Relaxed structures from a DFT study of interstitial Ti inside the layer in free-standing monolayer 2H-MoS2

They can include metastable forms and reference structures, such as a clean host or a free molecule. Learned potentials proposed many of the starting structures, and made any amorphous part.

A slab (Mo36S72Ti, charge +2), relaxed in HSE06:
109
Lattice="18.902 0 0 -9.451 16.3696 0 0 0 19" pbc="T T F"
S -0.046 2.246 7.473
S 7.612 15.235 7.454
S 15.604 1.898 7.615
S 12.481 1.835 7.739
S 14.07 4.623 7.704
S -1.654 4.721 7.668
S -3.19 7.362 7.73
S 4.638 15.455 7.725
S 9.37 1.83 7.848
S 1.619 4.605 7.796
S 10.93 4.571 7.802
S 0.021 7.328 7.763
S 12.532 7.319 7.79
S -4.734 10.036 7.812
S -1.552 10.031 7.789
S 1.611 10.009 7.817
S 0.026 12.734 7.819
S 3.168 12.72 7.812
S 6.303 12.66 7.835
S 1.549 15.457 7.796
S 4.708 4.451 7.941
S 7.808 4.533 7.898
S 6.282 7.239 7.902
S 3.181 7.263 7.862
S 9.397 7.279 7.862
S 4.747 9.98 7.865
S 7.886 9.995 7.896
S 11.003 10.021 7.876
S -3.116 12.726 7.864
S 9.546 12.747 7.948
S -1.555 15.459 7.868
S 6.233 1.817 7.954
S -6.296 12.764 7.996
S -4.645 15.407 7.958
S 3.124 1.655 8.068
S -7.866 15.535 8.436
Ti 18.402 0.322 8.481
Mo 17.157 2.869 9.142
Mo 15.696 0.082 9.169
Mo 14.087 2.777 9.228
Mo 15.676 5.533 9.244
Mo 12.579 0.023 9.307
Mo 10.975 2.748 9.346
Mo -0.032 5.506 9.291
Mo 12.541 5.483 9.312
Mo -1.582 8.2 9.308
Mo 14.154 8.198 9.324
Mo 7.891 13.637 9.33
Mo 4.741 13.666 9.337
Mo 9.479 0.002 9.388
Mo 1.455 2.84 9.382
Mo 3.131 5.45 9.422
Mo 9.408 5.459 9.408
Mo 1.577 8.193 9.365
Mo 4.721 8.18 9.433
Mo 7.855 8.173 9.439
Mo 10.995 8.185 9.394
Mo -6.273 10.865 9.425
Mo -3.116 10.887 9.372
Mo 0.029 10.91 9.359
Mo 3.169 10.917 9.385
Mo 6.301 10.905 9.424
Mo -1.518 13.62 9.403
Mo 1.605 13.647 9.36
Mo 4.67 2.67 9.534
Mo 7.843 2.724 9.458
Mo 6.263 5.432 9.471
Mo 9.452 10.912 9.461
Mo -4.612 13.581 9.502
Mo -3.071 16.346 9.481
Mo -7.803 13.562 9.68
Mo -6.029 16.177 9.698
Mo 0.905 0.203 10.536
S 8.061 15.651 10.602
S 15.672 1.887 10.728
S 12.59 1.852 10.843
S -1.686 4.618 10.775
S 14.135 4.571 10.808
S -3.172 7.283 10.845
S 4.773 15.536 10.823
S 9.473 1.82 10.948
S -0.236 2.166 10.871
S 1.487 4.624 10.925
S 11.019 4.555 10.907
S -0.037 7.284 10.871
S 12.596 7.265 10.891
S -4.678 9.941 10.926
S -1.54 9.969 10.897
S 1.584 10.003 10.921
S 0.067 12.712 10.926
S 3.187 12.762 10.91
S 6.31 12.791 10.907
S 1.63 15.471 10.907
S 6.306 1.804 11.042
S 4.666 4.528 11.024
S 7.868 4.549 10.999
S 3.116 7.285 10.956
S 6.277 7.271 10.999
S 9.443 7.266 10.967
S 4.714 10.017 10.97
S 7.859 9.992 10.991
S 11.035 9.963 10.976
S -3.023 12.638 10.982
S 9.37 12.71 11.041
S -1.453 15.429 10.976
S 2.846 1.715 11.114
S -6.144 12.54 11.057
S -4.405 15.329 11.138
S -7.253 15.014 11.546

A slab (Mo36S72Ti, charge +1, net moment 3 μB), relaxed in HSE06:
109
Lattice="18.902 0 0 -9.451 16.3696 0 0 0 19" pbc="T T F"
S 0.001 2.171 7.763
S -7.57 15.284 7.763
S 7.572 15.285 7.763
S 6.313 1.829 7.922
S 9.452 1.825 7.921
S 12.59 1.829 7.922
S -1.605 4.607 7.932
S 1.606 4.607 7.932
S 4.741 4.553 7.922
S 7.882 4.55 7.921
S 11.022 4.55 7.921
S 14.163 4.553 7.922
S -3.156 7.292 7.915
S 0.001 7.297 7.913
S 3.158 7.292 7.915
S 6.307 7.273 7.921
S 9.452 7.27 7.921
S 12.597 7.273 7.921
S -4.714 9.99 7.915
S -1.571 10.006 7.914
S 1.573 10.006 7.914
S 4.715 9.99 7.915
S 7.879 9.988 7.922
S 11.024 9.988 7.922
S -6.263 12.676 7.932
S -3.131 12.722 7.913
S 0.001 12.728 7.914
S 3.133 12.722 7.913
S 6.265 12.676 7.932
S -4.657 15.457 7.932
S -1.557 15.458 7.915
S 1.558 15.458 7.915
S 4.659 15.457 7.932
S 3.164 1.826 7.954
S 15.74 1.826 7.954
S 9.452 12.718 7.954
Mo 0.001 0 8.358
Mo 6.342 0.005 9.471
Mo 9.452 0.001 9.468
Mo 12.562 0.005 9.471
Mo 4.742 2.738 9.477
Mo 7.883 2.735 9.472
Mo 11.021 2.735 9.472
Mo 14.161 2.738 9.477
Mo -1.588 2.794 9.485
Mo 1.59 2.794 9.485
Mo 0.001 5.5 9.472
Mo 3.176 5.489 9.471
Mo 6.31 5.459 9.472
Mo 9.452 5.457 9.471
Mo 12.593 5.459 9.472
Mo 15.728 5.489 9.471
Mo -4.726 8.184 9.468
Mo -1.575 8.195 9.466
Mo 1.577 8.195 9.466
Mo 4.727 8.184 9.468
Mo 7.879 8.176 9.472
Mo 11.024 8.176 9.472
Mo -3.141 10.908 9.466
Mo 0.001 10.913 9.465
Mo 3.142 10.908 9.466
Mo 6.286 10.876 9.471
Mo 9.452 10.895 9.477
Mo 12.618 10.876 9.471
Mo -7.825 13.597 9.485
Mo -4.688 13.62 9.472
Mo -1.565 13.637 9.466
Mo 1.567 13.637 9.466
Mo 4.689 13.62 9.472
Mo 7.827 13.597 9.485
Mo -6.236 16.349 9.485
Mo 6.238 16.349 9.485
Ti 0.001 0 10.779
S 3.167 1.828 11.011
S 6.318 1.827 11.024
S 9.452 1.822 11.02
S 12.585 1.827 11.024
S 15.737 1.828 11.011
S -1.607 4.621 11.016
S 1.609 4.621 11.016
S 4.741 4.558 11.024
S 7.882 4.55 11.022
S 11.022 4.55 11.022
S 14.162 4.558 11.024
S -3.155 7.296 11.021
S 0.001 7.303 11.023
S 3.157 7.296 11.021
S 6.304 7.274 11.02
S 9.452 7.269 11.022
S 12.6 7.274 11.02
S -4.71 9.989 11.021
S -1.57 10.006 11.017
S 1.572 10.006 11.017
S 4.711 9.989 11.021
S 7.875 9.985 11.024
S 11.029 9.985 11.024
S -6.253 12.667 11.016
S -3.126 12.719 11.023
S 0.001 12.727 11.017
S 3.128 12.719 11.023
S 6.254 12.667 11.016
S 9.452 12.714 11.011
S -4.645 15.452 11.016
S -1.554 15.455 11.021
S 1.556 15.455 11.021
S 4.646 15.452 11.016
S 0.001 2.205 11.237
S -7.541 15.267 11.237
S 7.543 15.268 11.237

A slab (Mo36S72Ti, charge +1, net moment 1 μB), relaxed in HSE06:
109
Lattice="18.902 0 0 -9.451 16.3696 0 0 0 19" pbc="T T F"
S 0.001 2.171 7.765
S -7.57 15.283 7.764
S 7.573 15.284 7.766
S 3.165 1.826 7.949
S 6.314 1.828 7.919
S 9.452 1.824 7.918
S 12.589 1.829 7.919
S 15.739 1.827 7.949
S 7.882 4.55 7.917
S -1.606 4.607 7.93
S 1.608 4.607 7.93
S 4.741 4.553 7.919
S 11.022 4.55 7.917
S 14.162 4.553 7.919
S -3.156 7.292 7.912
S 0.001 7.295 7.911
S 3.157 7.292 7.912
S 6.306 7.272 7.917
S 9.452 7.269 7.917
S 12.597 7.272 7.918
S -4.713 9.99 7.912
S -1.571 10.005 7.912
S 1.573 10.005 7.912
S 4.715 9.99 7.912
S 7.879 9.987 7.919
S 11.025 9.987 7.919
S -6.264 12.674 7.93
S -3.132 12.722 7.911
S 0.001 12.728 7.912
S 3.134 12.722 7.911
S 6.266 12.674 7.93
S 9.452 12.716 7.949
S -4.657 15.458 7.93
S -1.557 15.457 7.912
S 1.558 15.457 7.912
S 4.659 15.458 7.93
Mo 0.002 0 8.374
Mo 6.342 0.005 9.468
Mo 9.452 0.001 9.466
Mo 12.561 0.005 9.468
Mo 4.743 2.738 9.473
Mo 7.883 2.735 9.468
Mo 11.02 2.735 9.468
Mo 14.161 2.738 9.473
Mo -1.592 2.793 9.482
Mo 1.593 2.793 9.482
Mo 0.001 5.498 9.47
Mo 3.176 5.489 9.468
Mo 6.311 5.459 9.468
Mo 9.452 5.456 9.468
Mo 12.593 5.459 9.468
Mo 15.727 5.489 9.468
Mo -4.726 8.184 9.466
Mo -1.575 8.195 9.464
Mo 1.577 8.195 9.464
Mo 4.727 8.184 9.465
Mo 7.879 8.175 9.468
Mo 11.024 8.175 9.468
Mo -3.141 10.908 9.465
Mo 0.001 10.913 9.463
Mo 3.143 10.907 9.464
Mo 6.286 10.875 9.468
Mo 9.452 10.894 9.473
Mo 12.618 10.875 9.468
Mo -7.828 13.594 9.482
Mo -4.689 13.62 9.47
Mo -1.565 13.637 9.465
Mo 1.567 13.637 9.464
Mo 4.691 13.621 9.47
Mo 7.83 13.593 9.482
Mo -6.236 16.352 9.482
Mo 6.237 16.353 9.482
Ti 0.003 0.001 10.783
S 3.17 1.829 11.009
S 6.319 1.827 11.021
S 9.452 1.822 11.017
S 12.585 1.827 11.021
S 15.734 1.83 11.009
S -1.608 4.62 11.013
S 1.61 4.62 11.013
S 4.742 4.558 11.021
S 7.882 4.55 11.019
S 11.021 4.55 11.019
S 14.162 4.558 11.021
S -3.155 7.296 11.019
S 0.001 7.301 11.02
S 3.157 7.296 11.019
S 6.304 7.274 11.016
S 9.452 7.269 11.019
S 12.599 7.274 11.017
S -4.71 9.988 11.019
S -1.57 10.006 11.015
S 1.572 10.006 11.015
S 4.712 9.988 11.019
S 7.875 9.984 11.021
S 11.029 9.984 11.021
S -6.254 12.666 11.013
S -3.127 12.719 11.021
S 0.001 12.727 11.015
S 3.129 12.719 11.02
S 6.255 12.666 11.013
S 9.452 12.71 11.009
S -4.645 15.453 11.013
S -1.554 15.455 11.019
S 1.556 15.455 11.019
S 4.647 15.453 11.013
S 0.001 2.207 11.236
S -7.538 15.265 11.236
S 7.542 15.267 11.234

A slab (Mo36S72Ti, net moment 2 μB), relaxed in HSE06:
109
Lattice="18.902 0 0 -9.451 16.3696 0 0 0 19" pbc="T T F"
S 0 2.135 7.73
S -7.602 15.302 7.729
S 7.603 15.303 7.728
S 3.155 1.821 7.944
S 6.307 1.825 7.902
S 9.451 1.823 7.898
S 12.595 1.826 7.903
S 15.747 1.823 7.943
S 4.735 4.549 7.902
S 7.879 4.549 7.898
S 11.024 4.549 7.899
S 14.168 4.549 7.903
S -1.598 4.587 7.918
S 1.598 4.586 7.918
S -3.153 7.287 7.894
S 0 7.289 7.893
S 3.154 7.287 7.892
S 6.304 7.273 7.897
S 9.452 7.272 7.898
S 12.599 7.273 7.899
S -4.716 9.994 7.893
S -1.573 10.005 7.891
S 1.572 10.005 7.89
S 4.717 9.994 7.892
S 7.879 9.995 7.901
S 11.024 9.994 7.902
S -6.277 12.692 7.917
S -3.138 12.725 7.892
S 0 12.729 7.89
S 3.138 12.725 7.891
S 6.278 12.692 7.916
S 9.452 12.726 7.942
S -4.68 15.46 7.918
S -1.563 15.457 7.893
S 1.563 15.457 7.892
S 4.68 15.461 7.916
Mo 0.001 0 8.459
Mo 6.335 0.002 9.45
Mo 9.451 -0.001 9.444
Mo 12.568 0.002 9.449
Mo 7.881 2.733 9.448
Mo 11.021 2.733 9.448
Mo 3.169 5.485 9.45
Mo 6.308 5.459 9.447
Mo 9.451 5.456 9.447
Mo 12.595 5.459 9.449
Mo -4.724 8.185 9.445
Mo -1.574 8.194 9.443
Mo 1.575 8.194 9.443
Mo 4.725 8.185 9.443
Mo 7.878 8.178 9.447
Mo 11.025 8.178 9.448
Mo -3.142 10.909 9.443
Mo 0 10.913 9.44
Mo 3.142 10.909 9.442
Mo 6.286 10.883 9.448
Mo 12.617 10.883 9.45
Mo -1.567 13.636 9.443
Mo 1.567 13.636 9.442
Mo 4.739 2.736 9.459
Mo 14.163 2.736 9.46
Mo -1.591 2.781 9.477
Mo 1.591 2.781 9.477
Mo 0 5.492 9.455
Mo 15.733 5.485 9.451
Mo 9.451 10.897 9.458
Mo -7.837 13.601 9.476
Mo -4.694 13.623 9.455
Mo 4.695 13.623 9.453
Mo 7.838 13.601 9.475
Mo -6.247 16.356 9.477
Mo 6.247 16.357 9.475
Ti 0.002 0 10.848
S 3.168 1.828 10.998
S 6.317 1.823 11.002
S 9.451 1.819 10.994
S 12.585 1.823 11.002
S 15.735 1.828 10.998
S 7.88 4.55 10.996
S 11.022 4.55 10.997
S -1.604 4.613 11
S 1.605 4.613 11
S 4.739 4.559 11.002
S 14.164 4.559 11.003
S -3.153 7.295 10.998
S 0.001 7.301 11
S 3.154 7.295 10.996
S 6.302 7.275 10.993
S 9.451 7.27 10.996
S 12.601 7.275 10.995
S -4.71 9.991 10.997
S -1.57 10.007 10.993
S 1.571 10.007 10.992
S 4.711 9.991 10.995
S 7.872 9.987 11.001
S 11.03 9.987 11.002
S -6.258 12.673 10.999
S -3.128 12.719 11
S 0.001 12.726 10.992
S 3.129 12.719 10.999
S 6.259 12.674 10.998
S 9.451 12.712 10.996
S -4.653 15.453 10.999
S -1.557 15.453 10.997
S 1.557 15.453 10.996
S 4.654 15.452 10.998
S 0 2.213 11.271
S -7.534 15.262 11.271
S 7.536 15.263 11.269

A slab (Mo36S72Ti), relaxed in HSE06:
109
Lattice="18.902 0 0 -9.451 16.3696 0 0 0 19" pbc="T T F"
S -0.069 2.394 7.611
S -7.412 15.112 7.61
S 3.085 1.781 7.936
Mo 0.425 0.245 8.04
S 6.302 1.808 7.977
S 9.452 1.814 8.028
S 7.872 4.544 8.016
S 11.015 4.546 8.045
S 4.717 4.553 7.977
S -1.647 4.657 8.029
S 1.578 4.692 7.961
S -0.011 7.338 8.023
S 3.154 7.322 8.018
S 6.297 7.278 8.028
S 9.444 7.266 8.045
S 1.587 10.029 8.045
S 4.73 10.018 8.045
S -6.241 12.614 8.029
S -3.101 12.69 8.023
S 0.028 12.729 8.045
S -4.598 15.39 7.961
S -1.533 15.44 8.018
S 1.591 15.456 8.045
S 12.587 1.821 8.054
S 15.705 1.819 8.062
S 14.148 4.564 8.052
S -3.165 7.307 8.052
S 12.595 7.271 8.061
S -4.705 9.975 8.052
S -1.561 10.012 8.051
S 7.87 9.99 8.054
S 11.027 9.97 8.052
S 3.172 12.744 8.063
S 6.317 12.737 8.083
S 9.428 12.691 8.062
S 4.739 15.471 8.084
S 7.907 15.478 8.183
Mo 1.474 2.836 9.429
Mo -6.258 16.228 9.429
Mo 4.689 2.707 9.488
Mo -1.613 2.792 9.534
Mo 3.154 5.483 9.537
Mo -7.84 13.576 9.534
Mo -3.126 16.359 9.537
Mo 12.59 0.003 9.606
Mo 7.853 2.719 9.553
Mo 11.005 2.729 9.592
Mo 14.153 2.748 9.602
Mo 6.282 5.441 9.553
Mo 9.432 5.445 9.585
Mo -0.006 5.523 9.552
Mo 12.58 5.456 9.604
Mo 15.717 5.502 9.598
Mo -1.575 8.205 9.6
Mo 1.576 8.208 9.583
Mo 4.727 8.191 9.58
Mo 7.866 8.166 9.592
Mo 11.015 8.166 9.604
Mo 14.174 8.183 9.613
Mo -3.133 10.903 9.6
Mo 0.014 10.921 9.601
Mo 3.16 10.92 9.602
Mo 6.298 10.901 9.606
Mo 9.456 10.883 9.602
Mo 12.624 10.86 9.598
Mo -4.671 13.603 9.552
Mo -1.554 13.63 9.583
Mo 1.586 13.646 9.602
Mo 4.735 13.647 9.625
Mo 0.006 16.367 9.58
Mo 15.715 0.041 9.665
Mo 7.893 13.589 9.665
Ti -0.001 0 10.299
S 3.055 1.763 10.935
S 6.242 1.817 11.071
S 9.416 1.819 11.123
S 12.577 1.83 11.148
S 15.75 1.885 11.14
S 4.695 4.496 11.071
S 7.841 4.526 11.111
S 10.997 4.541 11.144
S -1.592 4.593 11.098
S 1.579 4.572 11.061
S 6.284 7.244 11.123
S 0.008 7.296 11.137
S 3.153 7.272 11.116
S 9.431 7.252 11.144
S 1.585 10.008 11.147
S 4.725 9.99 11.147
S 7.874 9.976 11.148
S -6.269 12.694 11.097
S -3.129 12.728 11.137
S 0.009 12.738 11.147
S 9.508 12.697 11.14
S -4.702 15.451 11.061
S -1.577 15.464 11.116
S 1.563 15.466 11.147
S -0.006 2.092 11.212
S 14.155 4.562 11.154
S -3.15 7.295 11.161
S 12.588 7.267 11.157
S -4.709 9.994 11.161
S -1.56 10.012 11.154
S 11.029 9.977 11.154
S 3.152 12.733 11.158
S 6.293 12.693 11.175
S -7.642 15.318 11.211
S 4.688 15.472 11.175
S 7.687 15.351 11.39

A slab (Mo36S72Ti, charge -1, net moment 1 μB), relaxed in r2SCAN+rVV10:
109
Lattice="19.0338 0 0 -9.5169 16.4837 0 0 0 19" pbc="T T F"
S -0.016 2.192 7.71
S -7.623 15.372 7.709
S 7.703 15.436 7.742
S 6.332 1.831 7.918
S 9.509 1.833 7.913
S 12.68 1.838 7.914
S 15.857 1.845 7.942
S -1.616 4.645 7.923
S 1.598 4.646 7.912
S 4.752 4.567 7.918
S 7.922 4.573 7.915
S 11.094 4.578 7.913
S 14.263 4.585 7.914
S -3.175 7.348 7.902
S 3.177 7.345 7.906
S 6.342 7.318 7.913
S 9.512 7.318 7.913
S 12.684 7.322 7.911
S 0.002 7.358 7.9
S -4.74 10.059 7.902
S -1.574 10.079 7.901
S 1.591 10.083 7.901
S 4.755 10.069 7.905
S 7.932 10.062 7.914
S 11.103 10.059 7.913
S -6.301 12.76 7.922
S -3.143 12.805 7.9
S 0.012 12.819 7.901
S 3.169 12.818 7.903
S 6.332 12.789 7.921
S 9.527 12.81 7.943
S -4.692 15.543 7.912
S -1.567 15.561 7.906
S 1.582 15.566 7.905
S 4.725 15.572 7.922
S 3.136 1.809 7.972
Mo 0.067 0.035 8.387
Mo 12.666 0.001 9.467
Mo 4.746 2.739 9.479
Mo 7.923 2.743 9.47
Mo 11.093 2.749 9.469
Mo -1.608 2.822 9.484
Mo 1.541 2.842 9.483
Mo 14.262 2.756 9.473
Mo -3.194 5.537 9.466
Mo 3.18 5.526 9.468
Mo 6.338 5.489 9.471
Mo 9.509 5.49 9.469
Mo 12.679 5.495 9.468
Mo -0.001 5.552 9.469
Mo -4.756 8.242 9.463
Mo 4.758 8.246 9.465
Mo 7.928 8.232 9.469
Mo 11.099 8.232 9.468
Mo -1.583 8.26 9.462
Mo 1.588 8.262 9.462
Mo -6.318 10.948 9.466
Mo -3.154 10.981 9.462
Mo 0.009 10.993 9.461
Mo 3.171 10.991 9.463
Mo 6.335 10.968 9.467
Mo 9.518 10.973 9.473
Mo -7.875 13.679 9.483
Mo -4.708 13.706 9.469
Mo -1.567 13.726 9.462
Mo 1.588 13.733 9.463
Mo 4.739 13.724 9.468
Mo 7.91 13.707 9.48
Mo -6.283 16.396 9.483
Mo -3.14 16.474 9.468
Mo 0.005 16.48 9.465
Mo 6.309 16.481 9.481
Ti 0.082 0.044 10.682
S 3.133 1.808 10.997
S 6.338 1.826 11.028
S 9.511 1.829 11.023
S 12.677 1.835 11.027
S 15.854 1.847 11.016
S 4.751 4.575 11.028
S 7.924 4.574 11.025
S 11.094 4.578 11.025
S 14.264 4.59 11.026
S -1.62 4.66 11.019
S 1.601 4.659 11.029
S 3.175 7.349 11.023
S 6.34 7.321 11.023
S 9.512 7.318 11.025
S 12.687 7.325 11.022
S -3.174 7.352 11.025
S 0.001 7.364 11.027
S -4.736 10.058 11.025
S -1.573 10.08 11.021
S 1.59 10.084 11.021
S 4.751 10.069 11.024
S 7.928 10.06 11.027
S 11.108 10.057 11.025
S -6.289 12.749 11.019
S -3.137 12.801 11.028
S 0.012 12.817 11.021
S 3.164 12.815 11.025
S 6.322 12.782 11.019
S 9.527 12.807 11.015
S -4.679 15.539 11.029
S -1.564 15.557 11.023
S 1.579 15.562 11.024
S 4.715 15.567 11.019
S 7.676 15.421 11.242
S -0.021 2.237 11.29
S -7.586 15.345 11.291

A slab (Mo36S72Ti, charge -1, net moment 1 μB), relaxed in HSE06:
109
Lattice="18.902 0 0 -9.451 16.3696 0 0 0 19" pbc="T T F"
S -0.022 2.184 7.717
S -7.568 15.257 7.716
S 7.65 15.33 7.739
S 6.284 1.817 7.914
S 9.441 1.819 7.907
S 12.591 1.824 7.909
S 15.744 1.835 7.942
S 4.716 4.533 7.914
S 7.864 4.54 7.909
S 11.014 4.545 7.907
S -1.608 4.611 7.922
S 1.583 4.611 7.911
S 14.162 4.553 7.909
S -3.155 7.296 7.897
S 0 7.306 7.895
S 3.153 7.292 7.901
S 6.296 7.266 7.907
S 9.444 7.265 7.907
S 12.594 7.271 7.906
S -4.709 9.988 7.897
S -1.565 10.009 7.895
S 1.58 10.012 7.895
S 4.723 10 7.899
S 7.876 9.991 7.909
S 11.024 9.988 7.909
S -6.26 12.67 7.921
S -3.123 12.715 7.895
S 0.011 12.73 7.895
S 3.149 12.73 7.897
S 6.291 12.703 7.918
S 9.462 12.718 7.942
S -4.665 15.434 7.911
S -1.558 15.453 7.901
S 1.571 15.458 7.899
S 4.697 15.466 7.918
S 3.109 1.794 7.974
Mo 0.07 0.039 8.412
Mo -4.724 8.185 9.45
Mo -1.574 8.203 9.448
Mo 1.576 8.205 9.448
Mo -3.133 10.904 9.448
Mo 0.008 10.917 9.445
Mo 3.149 10.915 9.448
Mo -1.556 13.63 9.448
Mo 1.577 13.638 9.448
Mo 12.578 0.001 9.454
Mo 15.717 -0.001 9.47
Mo 4.71 2.719 9.469
Mo 7.865 2.723 9.457
Mo 11.014 2.729 9.455
Mo 14.159 2.737 9.462
Mo -1.604 2.804 9.478
Mo 1.526 2.823 9.476
Mo 6.292 5.449 9.457
Mo -3.175 5.499 9.455
Mo -0.003 5.515 9.458
Mo 3.156 5.487 9.456
Mo 9.441 5.45 9.455
Mo 12.588 5.457 9.455
Mo 4.724 8.189 9.451
Mo 7.871 8.173 9.455
Mo 11.02 8.173 9.454
Mo -6.275 10.87 9.454
Mo 6.291 10.892 9.454
Mo 9.451 10.893 9.462
Mo -7.822 13.578 9.478
Mo -4.675 13.608 9.458
Mo 4.708 13.63 9.455
Mo 7.857 13.612 9.47
Mo -6.242 16.279 9.476
Mo -3.12 16.358 9.456
Mo 0.003 16.365 9.451
Ti 0.091 0.05 10.695
S 3.109 1.794 10.98
S 6.293 1.811 11.008
S 9.442 1.815 11.001
S 12.585 1.821 11.006
S 15.736 1.835 10.997
S 4.716 4.543 11.008
S 7.866 4.541 11.003
S 11.014 4.545 11.003
S -1.613 4.633 11.001
S 1.588 4.63 11.01
S 14.161 4.56 11.005
S -3.154 7.302 11.004
S 0 7.316 11.007
S 3.151 7.299 11.002
S 6.293 7.269 11.001
S 9.444 7.266 11.003
S 12.597 7.273 11
S -4.703 9.986 11.004
S -1.562 10.01 10.999
S 1.578 10.014 10.998
S 4.717 9.999 11.001
S 7.871 9.987 11.006
S 11.03 9.983 11.005
S -6.244 12.655 11.001
S -3.114 12.71 11.006
S 0.012 12.728 10.998
S 3.142 12.727 11.002
S 6.279 12.694 10.998
S 9.459 12.711 10.996
S -4.646 15.428 11.01
S -1.553 15.448 11.001
S 1.568 15.454 11.001
S 4.682 15.459 10.998
S 7.618 15.311 11.231
S -0.027 2.241 11.284
S -7.521 15.224 11.284

A slab (Mo36S72Ti, charge -2), relaxed in r2SCAN+rVV10:
109
Lattice="19.0338 0 0 -9.5169 16.4837 0 0 0 19" pbc="T T F"
S -0.003 2.161 7.728
S -7.646 15.399 7.728
S 7.645 15.402 7.729
S 6.34 1.831 7.917
S 9.515 1.832 7.913
S 12.689 1.831 7.917
S -1.607 4.639 7.915
S 1.603 4.639 7.915
S 4.757 4.574 7.917
S 7.929 4.577 7.915
S 11.101 4.577 7.915
S 14.273 4.575 7.917
S -3.176 7.342 7.903
S 3.172 7.342 7.903
S 6.345 7.323 7.913
S 9.515 7.324 7.915
S 12.685 7.323 7.913
S -0.002 7.352 7.899
S -4.745 10.061 7.903
S -1.582 10.075 7.899
S 1.579 10.075 7.899
S 4.742 10.061 7.903
S 7.931 10.072 7.917
S 11.099 10.072 7.917
S -6.302 12.771 7.916
S -3.15 12.805 7.899
S -0.001 12.812 7.899
S 3.147 12.805 7.899
S 6.3 12.772 7.915
S -4.697 15.551 7.915
S -1.572 15.558 7.903
S 1.568 15.559 7.903
S 4.695 15.552 7.916
S 3.153 1.819 7.96
S 15.876 1.82 7.959
S 9.515 12.837 7.959
Mo 0.001 0 8.411
Mo 4.755 2.744 9.476
Mo 7.929 2.745 9.469
Mo 11.1 2.745 9.469
Mo 14.274 2.745 9.476
Mo -1.575 2.83 9.482
Mo 1.569 2.83 9.482
Mo -3.184 5.53 9.467
Mo -0.002 5.547 9.468
Mo 3.18 5.529 9.467
Mo 6.343 5.493 9.469
Mo 9.515 5.492 9.47
Mo 12.687 5.493 9.469
Mo -4.756 8.243 9.464
Mo 4.752 8.243 9.464
Mo 7.928 8.239 9.469
Mo 11.102 8.239 9.469
Mo -1.586 8.257 9.461
Mo 1.582 8.258 9.461
Mo -6.319 10.96 9.467
Mo -3.158 10.98 9.461
Mo -0.001 10.987 9.459
Mo 3.155 10.981 9.461
Mo 6.317 10.96 9.467
Mo 9.515 10.987 9.476
Mo -7.853 13.704 9.482
Mo -4.713 13.707 9.468
Mo -1.574 13.724 9.461
Mo 1.571 13.724 9.461
Mo 4.711 13.708 9.468
Mo 7.851 13.705 9.482
Mo -6.281 16.426 9.482
Mo 6.279 16.429 9.482
Mo -3.138 16.472 9.467
Mo -0.002 16.477 9.464
Mo 3.134 16.472 9.467
Ti 0.001 0 10.626
S 3.153 1.82 11.003
S 6.345 1.827 11.025
S 9.515 1.827 11.022
S 12.684 1.827 11.025
S 15.875 1.821 11.004
S 4.756 4.581 11.025
S 7.929 4.577 11.024
S 11.101 4.577 11.023
S 14.274 4.581 11.025
S -1.61 4.653 11.024
S 1.605 4.653 11.024
S -3.173 7.347 11.024
S 3.17 7.347 11.024
S 6.341 7.325 11.022
S 9.515 7.324 11.024
S 12.689 7.325 11.022
S -0.002 7.359 11.026
S -4.74 10.061 11.024
S -1.58 10.076 11.021
S 1.577 10.076 11.021
S 4.737 10.061 11.024
S 7.925 10.069 11.025
S 11.105 10.069 11.025
S -6.291 12.762 11.024
S -3.144 12.801 11.026
S -0.001 12.81 11.021
S 3.141 12.802 11.026
S 6.289 12.763 11.024
S 9.515 12.836 11.004
S -4.684 15.546 11.024
S 4.681 15.547 11.024
S -1.569 15.554 11.024
S 1.566 15.554 11.024
S -0.003 2.203 11.272
S -7.61 15.378 11.272
S 7.608 15.381 11.271
